Relaxed point defects in HgCd2ZnO4 (P1)

Each is one defect in a periodic cell, named by the atoms that it adds and removes. Nearby atoms may have rearranged, and its site needn't be the most stable one. Unless it was free, the lattice is the bulk crystal's, which may come from another functional.

One Cd vacancy (Cd31Hg16O64Zn16, net moment 1.7 μB), relaxed in r2SCAN:
127
Lattice="8.1857 2.8988 -0.0081 -1.4317 8.7018 -0.0094 -2.8308 -3.5931 22.7022" pbc="T T T"
Hg 5.033 1.963 0.048
Hg 3.494 4.893 0.01
Hg 6.747 4.922 0.03
Hg 6.853 10.705 0.031
Hg 1.806 1.975 0.074
Hg 0.237 4.913 0.055
Hg 1.911 7.79 0.062
Hg 5.188 7.81 0.078
O 5.168 2.598 1.929
O 0.362 5.506 1.948
O 3.609 5.501 1.9
O 6.851 5.504 1.93
O -1.2 8.405 1.93
O 2.053 8.402 1.949
O 1.92 2.602 1.955
O 5.296 8.404 1.971
Cd 0.284 1.624 3.201
Cd 3.542 1.622 3.205
Cd 1.984 4.527 3.191
Cd 5.222 4.523 3.18
Cd 0.414 7.427 3.199
Cd 3.664 7.415 3.2
Cd 6.92 7.42 3.201
Cd 5.354 10.33 3.192
O 1.898 0.663 4.573
O 0.342 3.563 4.57
O 3.592 3.567 4.56
O 6.836 3.564 4.559
O -1.218 6.467 4.572
O 2.031 6.46 4.563
O 5.275 6.457 4.562
O 3.716 9.367 4.569
Cd -1.297 2.587 5.945
Cd 1.953 2.588 5.942
Cd 5.201 2.589 5.943
Cd 0.394 5.489 5.943
Cd 3.641 5.487 5.942
Cd 2.08 8.39 5.939
Cd 5.33 8.39 5.936
Cd 0.264 -0.31 5.95
O 0.325 1.589 7.323
O 3.571 1.59 7.321
O 6.826 1.592 7.317
O -1.236 4.489 7.315
O 2.014 4.485 7.315
O 5.262 4.488 7.311
O 0.457 7.39 7.315
O 3.702 7.392 7.313
Zn -1.369 0.747 8.488
Zn 1.877 0.752 8.496
Zn 0.319 3.65 8.484
Zn 3.563 3.645 8.484
Zn -1.243 6.552 8.487
Zn 2.004 6.554 8.485
Zn 5.255 6.551 8.478
Zn 3.691 9.447 8.48
O 0.211 -0.229 9.474
O -1.353 2.671 9.459
O 1.897 2.672 9.469
O 5.147 2.669 9.453
O 0.337 5.571 9.46
O 3.587 5.571 9.458
O 2.026 8.473 9.464
O 5.276 8.472 9.453
Hg 0.39 0.169 11.424
Hg 3.63 0.159 11.427
Hg -1.157 3.083 11.401
Hg 2.067 3.082 11.417
Hg 5.33 3.06 11.4
Hg 0.526 5.985 11.406
Hg 3.768 5.973 11.403
Hg 5.444 8.881 11.4
O 0.593 0.636 13.335
O 3.82 0.612 13.342
O -0.937 3.533 13.316
O 2.261 3.548 13.33
O 5.546 3.518 13.314
O 3.963 6.441 13.321
O -2.546 6.451 13.321
O 0.734 6.463 13.315
Cd -0.914 5.424 14.546
Cd 5.56 5.47 14.543
Cd 0.653 2.514 14.644
Cd 3.927 2.573 14.55
Cd 2.317 5.461 14.587
Cd 4.017 8.371 14.586
Cd -1.001 -0.323 14.651
Cd 2.164 -0.318 14.662
O -1.091 1.656 15.847
O 0.563 -1.459 15.86
O 2.377 1.666 15.856
O 2.373 7.4 15.945
O 5.519 1.592 15.963
O -2.568 4.495 15.952
O 0.707 4.488 15.965
O 3.931 4.508 15.96
Cd -1.047 -2.223 17.318
Cd -2.554 0.637 17.302
Cd 3.79 0.637 17.318
Cd -0.914 3.471 17.298
Cd 2.284 3.499 17.304
Cd 4.003 6.434 17.311
Cd 0.708 6.498 17.326
O 4.078 8.352 18.649
O -2.544 2.539 18.681
O 3.882 2.572 18.673
O -0.905 5.485 18.684
O 2.39 5.474 18.671
O -1.162 -0.405 18.803
O 2.315 -0.377 18.787
O 0.677 2.739 18.795
Zn 2.169 1.599 19.73
Zn 0.533 -1.18 19.777
Zn -1.016 1.638 19.78
Zn 3.88 4.56 19.848
Zn 2.346 7.444 19.837
Zn -2.719 -1.215 19.86
Zn 0.639 4.534 19.856
Zn -2.588 4.609 19.85
O 0.547 0.736 20.794
O -2.72 0.766 20.849
O 3.836 0.781 20.817
O 0.639 6.489 20.838
O 3.907 6.556 20.816
O -1.143 -2.195 20.876
O -1.061 3.635 20.858
O 2.257 3.665 20.875
